Relaxed structures from a DFT study of interstitial O at the coincidence interface of B20 CoSi(001) with two sheets of graphene

They can include metastable forms and reference structures, such as a clean host or a free molecule. Learned potentials proposed many of the starting structures, and made any amorphous part.

A slab (C60Co48OSi48, net moment 0.2 μB), relaxed in r2SCAN+rVV10 with the first 46 atoms held:
157
Lattice="8.7486 0 0 0 8.7486 0 0 0 31.25" pbc="T T F"
C 6.32 0.431 9.846
C 1.259 0.617 9.844
C 3.593 1.201 9.812
C 2.238 1.596 9.82
C 5.925 1.786 9.84
C 4.571 2.179 9.831
C 1.842 2.95 9.824
C 0.489 3.348 9.842
C 4.177 3.535 9.842
C 2.821 3.928 9.833
C 6.508 4.119 9.832
C 5.155 4.514 9.836
C 0.094 4.702 9.836
C 7.488 5.097 9.831
C 2.426 5.284 9.84
C 1.072 5.679 9.85
C 4.761 5.868 9.831
C 3.407 6.262 9.844
C 7.092 6.451 9.848
C 5.738 6.847 9.833
C 3.01 7.617 9.849
C 5.343 8.201 9.832
C 3.99 8.596 9.825
C 7.677 0.037 9.863
C 8.655 1.013 9.854
C 8.259 2.369 9.861
C 6.903 2.764 9.853
C 0.678 7.034 9.872
C 8.072 7.43 9.881
C 1.655 8.012 9.856
Si 2.715 0.742 13.039
Si 7.088 0.723 13.034
Co 3.533 2.921 13.045
Co 7.903 2.899 13.03
Si 2.714 5.113 13.038
Si 7.092 5.099 13.033
Co 3.523 7.294 13.036
Co 7.903 7.28 13.028
Si 1.336 2.848 13.624
Si 5.713 2.848 13.624
Si 1.334 7.224 13.619
Si 5.711 7.226 13.61
Co 0.5 0.695 13.847
Co 4.873 0.696 13.848
Co 0.499 5.068 13.842
Co 4.876 5.074 13.842
C 2.61 0.132 6.483
C 1.256 0.527 6.486
C 4.943 0.716 6.481
C 3.588 1.111 6.48
C 7.276 1.299 6.487
C 5.921 1.694 6.483
C 0.86 1.882 6.485
C 8.254 2.277 6.487
C 3.193 2.465 6.48
C 1.839 2.86 6.482
C 5.526 3.049 6.482
C 4.172 3.444 6.481
C 7.859 3.632 6.486
C 6.505 4.027 6.484
C 1.443 4.215 6.483
C 0.089 4.61 6.485
C 3.776 4.798 6.482
C 2.422 5.193 6.484
C 6.109 5.381 6.484
C 4.755 5.777 6.483
C 8.442 5.965 6.487
C 7.088 6.36 6.487
C 2.027 6.548 6.486
C 0.672 6.943 6.489
C 4.36 7.131 6.483
C 3.005 7.526 6.484
C 6.693 7.714 6.487
C 5.338 8.11 6.483
C 0.277 8.298 6.489
C 7.671 8.693 6.489
Co 7.006 4.149 15.148
Co 7.005 8.522 15.148
Si 3.52 2.003 15.161
Si 7.894 1.998 15.158
Co 2.631 4.155 15.151
Si 3.52 6.379 15.156
Si 7.894 6.374 15.154
Co 2.63 8.528 15.15
Co 1.385 1.938 16.028
Co 5.759 1.937 16.027
Si 0.498 4.177 15.964
Si 4.872 4.178 15.964
Co 1.385 6.311 16.026
Co 5.76 6.311 16.025
Si 0.499 8.551 15.965
Si 4.873 8.551 15.965
Co 3.568 2.86 17.312
Co 7.94 2.858 17.308
Co 3.567 7.234 17.31
Co 7.941 7.232 17.308
Si 2.699 0.63 17.366
Si 7.072 0.628 17.364
Si 2.698 5.004 17.365
Si 7.071 5.002 17.364
Co 0.46 0.677 18.219
Co 4.836 0.678 18.225
Si 1.331 2.814 18.173
Si 5.705 2.813 18.174
Co 0.461 5.052 18.219
Co 4.834 5.052 18.223
Si 1.332 7.19 18.172
Si 5.705 7.189 18.172
Si 7.891 1.993 19.549
Co 2.646 4.134 19.501
Co 7.017 4.13 19.498
Si 7.891 6.366 19.547
Co 2.649 8.51 19.501
Co 7.015 8.508 19.5
Si 3.519 1.995 19.557
Si 3.521 6.373 19.553
Co 1.379 1.949 20.414
Co 5.748 1.942 20.43
Si 0.508 4.183 20.357
Si 4.886 4.179 20.361
Co 1.379 6.326 20.414
Co 5.75 6.321 20.415
Si 0.515 8.559 20.355
Si 4.883 8.558 20.371
Co 3.592 2.872 21.701
Co 7.948 2.868 21.689
Si 2.693 5.017 21.745
Co 7.961 7.245 21.674
Co 3.583 7.251 21.704
Si 2.694 0.636 21.766
Si 7.067 0.627 21.755
Si 7.057 5.001 21.755
Co 0.459 0.651 22.574
Co 4.808 0.674 22.625
Si 1.316 2.814 22.563
Si 5.709 2.785 22.605
Co 0.428 5.045 22.565
Co 4.826 5.02 22.588
Si 1.336 7.187 22.578
Si 5.703 7.174 22.566
Co 2.649 4.131 23.799
Co 7.069 8.446 23.828
Co 7.035 4.098 23.864
Co 2.705 8.5 23.891
Si 7.947 1.962 24.068
Si 3.559 6.337 24.127
Si 7.942 6.321 24.118
Si 3.516 1.996 24.228
Co 1.336 1.896 24.696
Si 0.533 4.115 24.735
Co 1.373 6.275 24.687
Co 5.766 6.275 24.702
Si 0.539 8.468 24.739
Co 5.865 1.752 24.75
Si 4.908 4.228 24.794
Si 4.932 8.405 24.751
O 4.434 2.774 25.587

A slab (C60Co48OSi48, net moment 0.4 μB), relaxed in r2SCAN+rVV10 with the first 46 atoms held:
157
Lattice="8.7486 0 0 0 8.7486 0 0 0 31.25" pbc="T T F"
C 6.32 0.431 9.846
C 1.259 0.617 9.844
C 3.593 1.201 9.812
C 2.238 1.596 9.82
C 5.925 1.786 9.84
C 4.571 2.179 9.831
C 1.842 2.95 9.824
C 0.489 3.348 9.842
C 4.177 3.535 9.842
C 2.821 3.928 9.833
C 6.508 4.119 9.832
C 5.155 4.514 9.836
C 0.094 4.702 9.836
C 7.488 5.097 9.831
C 2.426 5.284 9.84
C 1.072 5.679 9.85
C 4.761 5.868 9.831
C 3.407 6.262 9.844
C 7.092 6.451 9.848
C 5.738 6.847 9.833
C 3.01 7.617 9.849
C 5.343 8.201 9.832
C 3.99 8.596 9.825
C 7.677 0.037 9.863
C 8.655 1.013 9.854
C 8.259 2.369 9.861
C 6.903 2.764 9.853
C 0.678 7.034 9.872
C 8.072 7.43 9.881
C 1.655 8.012 9.856
Si 2.715 0.742 13.039
Si 7.088 0.723 13.034
Co 3.533 2.921 13.045
Co 7.903 2.899 13.03
Si 2.714 5.113 13.038
Si 7.092 5.099 13.033
Co 3.523 7.294 13.036
Co 7.903 7.28 13.028
Si 1.336 2.848 13.624
Si 5.713 2.848 13.624
Si 1.334 7.224 13.619
Si 5.711 7.226 13.61
Co 0.5 0.695 13.847
Co 4.873 0.696 13.848
Co 0.499 5.068 13.842
Co 4.876 5.074 13.842
C 7.581 0.063 6.488
C 2.52 0.251 6.483
C 1.166 0.646 6.486
C 4.853 0.834 6.481
C 3.499 1.23 6.48
C 7.186 1.418 6.486
C 5.832 1.813 6.482
C 0.77 2.001 6.484
C 8.165 2.396 6.486
C 3.103 2.584 6.479
C 1.749 2.979 6.481
C 5.436 3.167 6.481
C 4.082 3.562 6.48
C 7.769 3.751 6.485
C 6.415 4.146 6.484
C 1.354 4.334 6.483
C -0.001 4.729 6.485
C 3.687 4.917 6.482
C 2.332 5.312 6.484
C 6.02 5.5 6.484
C 4.665 5.895 6.483
C 8.353 6.084 6.487
C 6.998 6.479 6.486
C 1.937 6.667 6.486
C 0.582 7.062 6.489
C 4.27 7.25 6.483
C 2.915 7.645 6.484
C 6.603 7.833 6.486
C 5.248 8.229 6.483
C 0.187 8.417 6.489
Co 7.007 4.149 15.148
Co 7.005 8.522 15.148
Si 3.519 2.003 15.161
Si 7.893 1.998 15.158
Co 2.63 4.154 15.151
Si 3.52 6.379 15.157
Si 7.894 6.375 15.154
Co 2.63 8.528 15.151
Co 1.384 1.937 16.028
Co 5.76 1.937 16.026
Si 0.498 4.177 15.965
Si 4.872 4.177 15.963
Co 1.384 6.312 16.026
Co 5.76 6.311 16.025
Si 0.498 8.551 15.966
Si 4.873 8.551 15.965
Co 3.567 2.859 17.311
Co 7.941 2.857 17.31
Co 3.567 7.234 17.31
Co 7.94 7.233 17.308
Si 2.697 0.629 17.366
Si 7.072 0.628 17.366
Si 2.697 5.004 17.364
Si 7.072 5.002 17.364
Co 0.459 0.678 18.225
Co 4.837 0.677 18.221
Si 1.328 2.814 18.173
Si 5.707 2.812 18.173
Co 0.459 5.051 18.221
Co 4.836 5.051 18.219
Si 1.329 7.19 18.173
Si 5.707 7.189 18.171
Si 3.518 1.994 19.548
Co 2.641 4.133 19.497
Co 7.022 4.131 19.5
Si 3.519 6.369 19.546
Si 7.893 6.369 19.549
Co 2.643 8.51 19.503
Co 7.021 8.508 19.503
Si 7.889 1.991 19.559
Co 1.371 1.948 20.422
Co 5.754 1.944 20.422
Si 0.503 4.18 20.361
Si 4.889 4.179 20.354
Co 1.374 6.323 20.414
Co 5.755 6.321 20.415
Si 0.507 8.563 20.37
Si 4.889 8.558 20.359
Si 2.696 0.64 21.745
Co 3.579 2.877 21.68
Co 7.948 2.866 21.709
Si 2.693 5.013 21.744
Co 3.59 7.245 21.681
Co 7.957 7.242 21.688
Si 7.061 0.626 21.785
Si 7.069 5.006 21.756
Co 4.836 0.645 22.588
Co 0.429 0.68 22.619
Si 1.34 2.818 22.558
Si 5.69 2.799 22.591
Co 0.451 5.035 22.579
Co 4.825 5.035 22.567
Si 1.324 7.179 22.561
Si 5.714 7.18 22.577
Co 2.68 4.121 23.841
Co 2.692 8.466 23.813
Co 7.043 4.104 23.855
Co 7.1 8.417 23.889
Si 3.551 1.983 24.038
Si 3.564 6.319 24.098
Si 8.024 2.093 24.22
Si 7.942 6.306 24.151
Co 1.428 1.902 24.681
Si 4.89 4.127 24.734
Co 1.39 6.274 24.693
Co 5.74 6.262 24.7
Si 0.636 8.45 24.734
Si 4.838 8.417 24.729
Co 5.632 1.928 24.759
Si 0.565 4.135 24.774
O 7.245 1.117 25.332

A slab (C60Co48OSi48), relaxed in r2SCAN+rVV10 with the first 46 atoms held:
157
Lattice="8.7486 0 0 0 8.7486 0 0 0 31.25" pbc="T T F"
C 6.32 0.431 9.846
C 1.259 0.617 9.844
C 3.593 1.201 9.812
C 2.238 1.596 9.82
C 5.925 1.786 9.84
C 4.571 2.179 9.831
C 1.842 2.95 9.824
C 0.489 3.348 9.842
C 4.177 3.535 9.842
C 2.821 3.928 9.833
C 6.508 4.119 9.832
C 5.155 4.514 9.836
C 0.094 4.702 9.836
C 7.488 5.097 9.831
C 2.426 5.284 9.84
C 1.072 5.679 9.85
C 4.761 5.868 9.831
C 3.407 6.262 9.844
C 7.092 6.451 9.848
C 5.738 6.847 9.833
C 3.01 7.617 9.849
C 5.343 8.201 9.832
C 3.99 8.596 9.825
C 7.677 0.037 9.863
C 8.655 1.013 9.854
C 8.259 2.369 9.861
C 6.903 2.764 9.853
C 0.678 7.034 9.872
C 8.072 7.43 9.881
C 1.655 8.012 9.856
Si 2.715 0.742 13.039
Si 7.088 0.723 13.034
Co 3.533 2.921 13.045
Co 7.903 2.899 13.03
Si 2.714 5.113 13.038
Si 7.092 5.099 13.033
Co 3.523 7.294 13.036
Co 7.903 7.28 13.028
Si 1.336 2.848 13.624
Si 5.713 2.848 13.624
Si 1.334 7.224 13.619
Si 5.711 7.226 13.61
Co 0.5 0.695 13.847
Co 4.873 0.696 13.848
Co 0.499 5.068 13.842
Co 4.876 5.074 13.842
O 4.231 0.872 4.821
C 4.954 0.66 6.058
C 3.508 1.088 6.057
C 3.138 2.46 6.335
C 5.323 8.036 6.338
C 2.549 0.081 6.367
C 5.912 1.667 6.365
C 5.497 2.999 6.405
C 4.127 3.406 6.386
C 4.333 7.091 6.388
C 2.963 7.498 6.408
C 1.221 0.488 6.512
C 7.24 1.261 6.513
C 0.823 1.848 6.524
C 1.801 2.833 6.487
C 6.471 3.981 6.526
C 3.74 4.761 6.473
C 2.386 5.16 6.523
C 6.074 5.337 6.524
C 4.721 5.735 6.474
C 1.99 6.516 6.528
C 6.66 7.664 6.491
C 7.638 8.649 6.526
C 8.225 2.24 6.567
C 7.823 3.592 6.574
C 1.407 4.186 6.558
C 0.053 4.574 6.595
C 8.408 5.923 6.597
C 7.054 6.311 6.561
C 0.638 6.904 6.578
C 0.236 8.258 6.57
Co 7.006 4.149 15.148
Co 7.005 8.523 15.148
Si 3.519 2.003 15.16
Si 7.894 1.999 15.157
Co 2.631 4.155 15.151
Si 3.52 6.379 15.156
Si 7.894 6.375 15.154
Co 2.63 8.528 15.15
Co 1.384 1.938 16.028
Co 5.76 1.937 16.027
Si 0.498 4.178 15.965
Si 4.873 4.178 15.963
Co 1.385 6.312 16.026
Co 5.76 6.311 16.025
Si 0.499 8.551 15.965
Si 4.873 8.551 15.965
Co 3.567 2.86 17.31
Co 7.941 2.858 17.309
Co 3.567 7.233 17.31
Co 7.941 7.232 17.308
Si 2.698 0.629 17.365
Si 7.072 0.628 17.365
Si 2.698 5.004 17.365
Si 7.072 5.003 17.364
Co 0.46 0.677 18.222
Co 4.835 0.677 18.222
Si 1.331 2.814 18.173
Si 5.705 2.814 18.173
Co 0.46 5.052 18.222
Co 4.835 5.052 18.221
Si 1.331 7.189 18.172
Si 5.706 7.188 18.172
Co 2.644 4.133 19.5
Co 7.019 4.133 19.5
Co 2.644 8.508 19.5
Co 7.019 8.507 19.5
Si 3.518 1.995 19.551
Si 7.892 1.995 19.551
Si 3.518 6.369 19.551
Si 7.892 6.369 19.551
Co 1.377 1.948 20.417
Co 5.751 1.948 20.417
Si 0.51 4.183 20.361
Si 4.884 4.183 20.36
Co 1.377 6.322 20.417
Co 5.751 6.322 20.417
Si 0.51 8.557 20.361
Si 4.884 8.557 20.36
Co 3.577 2.873 21.692
Co 7.951 2.873 21.692
Co 3.577 7.247 21.692
Co 7.951 7.247 21.692
Si 2.688 0.635 21.759
Si 7.062 0.635 21.759
Si 2.688 5.009 21.759
Si 7.062 5.009 21.759
Co 0.445 0.658 22.583
Co 4.82 0.658 22.583
Si 1.325 2.809 22.573
Si 5.699 2.809 22.573
Co 0.445 5.033 22.583
Co 4.82 5.033 22.583
Si 1.325 7.183 22.573
Si 5.699 7.183 22.573
Co 2.682 4.104 23.859
Co 7.056 4.104 23.859
Co 2.682 8.478 23.859
Co 7.056 8.478 23.859
Si 3.552 1.961 24.118
Si 7.927 1.961 24.118
Si 3.552 6.336 24.118
Si 7.927 6.336 24.118
Co 1.363 1.9 24.697
Co 5.737 1.9 24.697
Si 0.543 4.104 24.747
Si 4.917 4.104 24.747
Co 1.363 6.274 24.697
Co 5.737 6.274 24.697
Si 0.543 8.479 24.747
Si 4.917 8.479 24.747

A slab (C60Co48OSi48), relaxed in r2SCAN+rVV10 with the first 46 atoms held:
157
Lattice="8.7486 0 0 0 8.7486 0 0 0 31.25" pbc="T T F"
C 6.32 0.431 9.846
C 1.259 0.617 9.844
C 3.593 1.201 9.812
C 2.238 1.596 9.82
C 5.925 1.786 9.84
C 4.571 2.179 9.831
C 1.842 2.95 9.824
C 0.489 3.348 9.842
C 4.177 3.535 9.842
C 2.821 3.928 9.833
C 6.508 4.119 9.832
C 5.155 4.514 9.836
C 0.094 4.702 9.836
C 7.488 5.097 9.831
C 2.426 5.284 9.84
C 1.072 5.679 9.85
C 4.761 5.868 9.831
C 3.407 6.262 9.844
C 7.092 6.451 9.848
C 5.738 6.847 9.833
C 3.01 7.617 9.849
C 5.343 8.201 9.832
C 3.99 8.596 9.825
C 7.677 0.037 9.863
C 8.655 1.013 9.854
C 8.259 2.369 9.861
C 6.903 2.764 9.853
C 0.678 7.034 9.872
C 8.072 7.43 9.881
C 1.655 8.012 9.856
Si 2.715 0.742 13.039
Si 7.088 0.723 13.034
Co 3.533 2.921 13.045
Co 7.903 2.899 13.03
Si 2.714 5.113 13.038
Si 7.092 5.099 13.033
Co 3.523 7.294 13.036
Co 7.903 7.28 13.028
Si 1.336 2.848 13.624
Si 5.713 2.848 13.624
Si 1.334 7.224 13.619
Si 5.711 7.226 13.61
Co 0.5 0.695 13.847
Co 4.873 0.696 13.848
Co 0.499 5.068 13.842
Co 4.876 5.074 13.842
O 7.21 8.221 4.822
C 6.689 7.703 6.073
C 7.725 8.739 6.077
C 4.963 0.727 6.394
C 7.297 1.348 6.363
C 5.952 1.717 6.397
C 8.462 5.977 6.4
C 7.117 6.345 6.361
C 0.702 6.967 6.403
C 5.331 8.131 6.357
C 0.334 8.311 6.366
C 2.64 0.148 6.541
C 1.283 0.541 6.505
C 3.616 1.128 6.506
C 0.887 1.901 6.517
C 8.275 2.297 6.506
C 3.221 2.482 6.532
C 1.861 2.875 6.546
C 5.552 3.063 6.508
C 4.197 3.459 6.533
C 7.882 3.654 6.543
C 6.532 4.04 6.542
C 1.468 4.234 6.535
C 0.114 4.63 6.511
C 3.805 4.819 6.546
C 2.445 5.211 6.536
C 6.139 5.396 6.502
C 4.778 5.793 6.513
C 2.05 6.566 6.513
C 4.382 7.153 6.501
C 3.026 7.546 6.542
Co 7.006 4.149 15.148
Co 7.005 8.523 15.148
Si 3.519 2.003 15.16
Si 7.894 1.999 15.157
Co 2.631 4.155 15.151
Si 3.52 6.379 15.156
Si 7.894 6.375 15.154
Co 2.63 8.528 15.15
Co 1.384 1.938 16.028
Co 5.76 1.937 16.027
Si 0.498 4.178 15.965
Si 4.872 4.178 15.963
Co 1.385 6.312 16.026
Co 5.76 6.311 16.025
Si 0.498 8.551 15.965
Si 4.873 8.551 15.965
Co 3.567 2.86 17.31
Co 7.941 2.858 17.309
Co 3.567 7.233 17.31
Co 7.941 7.232 17.308
Si 2.698 0.629 17.365
Si 7.072 0.628 17.365
Si 2.698 5.004 17.365
Si 7.072 5.003 17.364
Co 0.46 0.677 18.222
Co 4.835 0.677 18.222
Si 1.331 2.814 18.173
Si 5.705 2.814 18.173
Co 0.46 5.052 18.222
Co 4.835 5.052 18.221
Si 1.331 7.189 18.172
Si 5.705 7.188 18.172
Co 2.644 4.133 19.5
Co 7.019 4.133 19.5
Co 2.644 8.508 19.5
Co 7.019 8.507 19.5
Si 3.518 1.995 19.551
Si 7.892 1.995 19.551
Si 3.518 6.369 19.551
Si 7.892 6.369 19.551
Co 1.377 1.948 20.417
Co 5.751 1.948 20.417
Si 0.51 4.183 20.361
Si 4.884 4.183 20.36
Co 1.377 6.322 20.417
Co 5.751 6.322 20.417
Si 0.51 8.557 20.361
Si 4.884 8.557 20.36
Co 3.577 2.873 21.692
Co 7.951 2.873 21.692
Co 3.577 7.247 21.692
Co 7.951 7.247 21.692
Si 2.688 0.635 21.759
Si 7.062 0.635 21.759
Si 2.688 5.009 21.759
Si 7.062 5.009 21.759
Co 0.445 0.658 22.583
Co 4.82 0.658 22.583
Si 1.325 2.809 22.573
Si 5.699 2.809 22.573
Co 0.445 5.033 22.583
Co 4.82 5.033 22.583
Si 1.325 7.183 22.573
Si 5.699 7.183 22.573
Co 2.682 4.104 23.859
Co 7.056 4.104 23.859
Co 2.682 8.478 23.859
Co 7.056 8.478 23.859
Si 3.552 1.961 24.118
Si 7.927 1.961 24.118
Si 3.552 6.336 24.118
Si 7.927 6.336 24.118
Co 1.363 1.9 24.697
Co 5.737 1.9 24.697
Si 0.543 4.104 24.747
Si 4.917 4.104 24.747
Co 1.363 6.274 24.697
Co 5.737 6.274 24.697
Si 0.543 8.479 24.747
Si 4.917 8.479 24.747

A slab (C60Co48Si48), relaxed in r2SCAN+rVV10 with the first 46 atoms held:
156
Lattice="8.7486 0 0 0 8.7486 0 0 0 31.25" pbc="T T F"
C 6.32 0.431 9.846
C 1.259 0.617 9.844
C 3.593 1.201 9.812
C 2.238 1.596 9.82
C 5.925 1.786 9.84
C 4.571 2.179 9.831
C 1.842 2.95 9.824
C 0.489 3.348 9.842
C 4.177 3.535 9.842
C 2.821 3.928 9.833
C 6.508 4.119 9.832
C 5.155 4.514 9.836
C 0.094 4.702 9.836
C 7.488 5.097 9.831
C 2.426 5.284 9.84
C 1.072 5.679 9.85
C 4.761 5.868 9.831
C 3.407 6.262 9.844
C 7.092 6.451 9.848
C 5.738 6.847 9.833
C 3.01 7.617 9.849
C 5.343 8.201 9.832
C 3.99 8.596 9.825
C 7.677 0.037 9.863
C 8.655 1.013 9.854
C 8.259 2.369 9.861
C 6.903 2.764 9.853
C 0.678 7.034 9.872
C 8.072 7.43 9.881
C 1.655 8.012 9.856
Si 2.715 0.742 13.039
Si 7.088 0.723 13.034
Co 3.533 2.921 13.045
Co 7.903 2.899 13.03
Si 2.714 5.113 13.038
Si 7.092 5.099 13.033
Co 3.523 7.294 13.036
Co 7.903 7.28 13.028
Si 1.336 2.848 13.624
Si 5.713 2.848 13.624
Si 1.334 7.224 13.619
Si 5.711 7.226 13.61
Co 0.5 0.695 13.847
Co 4.873 0.696 13.848
Co 0.499 5.068 13.842
Co 4.876 5.074 13.842
C 2.559 0.161 6.482
C 1.204 0.556 6.485
C 4.892 0.744 6.48
C 3.537 1.14 6.479
C 7.225 1.328 6.486
C 5.87 1.723 6.482
C 0.809 1.911 6.484
C 8.203 2.306 6.486
C 3.142 2.494 6.479
C 1.788 2.889 6.481
C 5.475 3.077 6.481
C 4.121 3.473 6.479
C 7.808 3.661 6.484
C 6.454 4.056 6.483
C 1.393 4.244 6.482
C 0.038 4.639 6.484
C 3.725 4.827 6.481
C 2.371 5.222 6.483
C 6.058 5.41 6.483
C 4.704 5.806 6.482
C 8.391 5.994 6.486
C 7.037 6.389 6.485
C 1.976 6.577 6.485
C 0.621 6.972 6.488
C 4.309 7.16 6.482
C 2.954 7.555 6.483
C 6.642 7.743 6.485
C 5.287 8.139 6.482
C 0.226 8.327 6.488
C 7.62 8.722 6.487
Co 7.006 4.149 15.148
Co 7.005 8.523 15.149
Si 3.519 2.003 15.16
Si 7.894 1.998 15.158
Co 2.631 4.155 15.151
Si 3.52 6.379 15.157
Si 7.894 6.375 15.154
Co 2.63 8.528 15.15
Co 1.384 1.938 16.028
Co 5.76 1.937 16.027
Si 0.498 4.178 15.965
Si 4.872 4.178 15.963
Co 1.384 6.311 16.026
Co 5.76 6.311 16.025
Si 0.498 8.551 15.965
Si 4.873 8.551 15.965
Co 3.567 2.86 17.31
Co 7.941 2.858 17.309
Co 3.567 7.233 17.31
Co 7.941 7.232 17.308
Si 2.698 0.629 17.365
Si 7.072 0.628 17.365
Si 2.697 5.004 17.365
Si 7.072 5.003 17.365
Co 0.46 0.677 18.222
Co 4.835 0.677 18.222
Si 1.331 2.814 18.173
Si 5.705 2.814 18.173
Co 0.46 5.052 18.222
Co 4.835 5.052 18.221
Si 1.331 7.188 18.172
Si 5.705 7.188 18.172
Co 2.644 4.133 19.501
Co 7.019 4.133 19.501
Co 2.644 8.508 19.501
Co 7.019 8.507 19.5
Si 3.518 1.995 19.551
Si 7.892 1.995 19.551
Si 3.518 6.369 19.551
Si 7.892 6.369 19.551
Co 1.377 1.948 20.417
Co 5.751 1.948 20.417
Si 0.51 4.182 20.361
Si 4.884 4.182 20.36
Co 1.377 6.322 20.417
Co 5.751 6.322 20.417
Si 0.51 8.557 20.361
Si 4.884 8.557 20.36
Co 3.577 2.873 21.692
Co 7.951 2.873 21.692
Co 3.577 7.247 21.692
Co 7.951 7.247 21.692
Si 2.688 0.635 21.76
Si 7.062 0.635 21.76
Si 2.688 5.009 21.76
Si 7.062 5.009 21.76
Co 0.445 0.658 22.583
Co 4.819 0.658 22.583
Si 1.324 2.809 22.574
Si 5.699 2.809 22.573
Co 0.445 5.033 22.583
Co 4.819 5.033 22.583
Si 1.324 7.183 22.574
Si 5.699 7.183 22.574
Co 2.682 4.104 23.859
Co 7.056 4.104 23.859
Co 2.682 8.478 23.859
Co 7.056 8.478 23.859
Si 3.552 1.961 24.119
Si 7.926 1.961 24.119
Si 3.552 6.336 24.118
Si 7.926 6.336 24.118
Co 1.363 1.9 24.697
Co 5.737 1.9 24.697
Si 0.542 4.104 24.747
Si 4.917 4.104 24.747
Co 1.363 6.274 24.697
Co 5.737 6.274 24.697
Si 0.542 8.479 24.747
Si 4.917 8.479 24.747
